Relaxed structures: Fm-3m LuS(100) on Pm-3m Cu3Au(100)

1 cell of LuS(100) on 1 of Cu3Au(100), with [01-1] along [010]; the film is strained by −1.3% and −1.3% in the plane and +0.4% along its normal. The learned potential PET-MAD placed the film on the substrate, for up to three pairs of terminations. DFT then relaxed up to 6 Å on each side of the interface, with the rest of the substrate held and the rest of the film rigid, and the same atoms of each slab alone.

The interface (4 Au, 12 Cu, 5 Lu and 5 S atoms), relaxed in r2SCAN+rVV10:
26
Lattice="3.726 0 0 0 3.726 0 0 0 40.32" pbc="T T F"
Cu 3.724 1.86 6.723
Cu 1.861 3.721 6.724
Au 3.725 0 8.529
Cu 1.861 1.862 8.521
Cu 3.717 1.862 10.389
Cu 1.861 3.724 10.389
Au 0 0 12.241
Cu 1.863 1.863 12.241
Cu 1.863 0 14.104
Cu 0 1.863 14.104
Au 3.723 0 15.944
Cu 1.86 1.863 16.008
Cu 1.858 0.001 17.817
Cu 3.721 1.864 17.812
Cu 1.854 1.864 19.57
Au 3.718 0.001 19.767
Lu 3.701 1.863 21.981
S 1.837 0 22.89
S 3.698 1.863 25.401
Lu 1.835 0.001 25.522
S 1.834 0.001 28.151
Lu 3.697 1.864 28.151
S 3.696 1.863 30.788
Lu 1.833 3.725 30.859
Lu 3.698 1.859 33.354
S 1.835 3.724 33.699

The strained slab of Fm-3m LuS(100) alone (5 Lu and 5 S atoms), relaxed in r2SCAN+rVV10:
10
Lattice="3.726 0 0 0 3.726 0 0 0 25.6" pbc="T T F"
S 1.815 0.005 7.286
Lu 3.678 1.868 7.677
Lu 1.815 0.006 10.097
S 3.678 1.869 10.192
S 1.816 0.006 12.802
Lu 3.679 1.869 12.802
S 3.677 1.869 15.439
Lu 1.815 0.005 15.511
Lu 3.679 1.865 18.006
S 1.817 0.003 18.351

The interface (4 Au, 12 Cu, 5 Lu and 5 S atoms), relaxed in r2SCAN+rVV10:
26
Lattice="3.726 0 0 0 3.726 0 0 0 40.32" pbc="T T F"
Au 3.724 3.723 6.754
Cu 1.863 1.86 6.891
Cu 0.003 1.861 8.612
Cu 1.863 3.723 8.612
Cu 1.862 1.862 10.462
Au 3.725 3.725 10.473
Cu 1.863 0 12.315
Cu 0 1.863 12.315
Au 0 0 14.178
Cu 1.863 1.863 14.178
Cu 1.863 0.001 16.03
Cu 0 1.864 16.03
Au 0 0.003 17.883
Cu 1.863 1.866 17.893
Cu 1.863 0.004 19.751
Cu 0 1.867 19.751
Lu 0.001 0.008 22.008
S 1.865 1.872 22.882
S 0.002 0.012 25.387
Lu 1.865 1.875 25.509
Lu 0.002 0.013 28.142
S 1.865 1.876 28.142
S 0 0.013 30.779
Lu 1.864 1.875 30.85
Lu 0.003 0.009 33.345
S 1.865 1.873 33.69
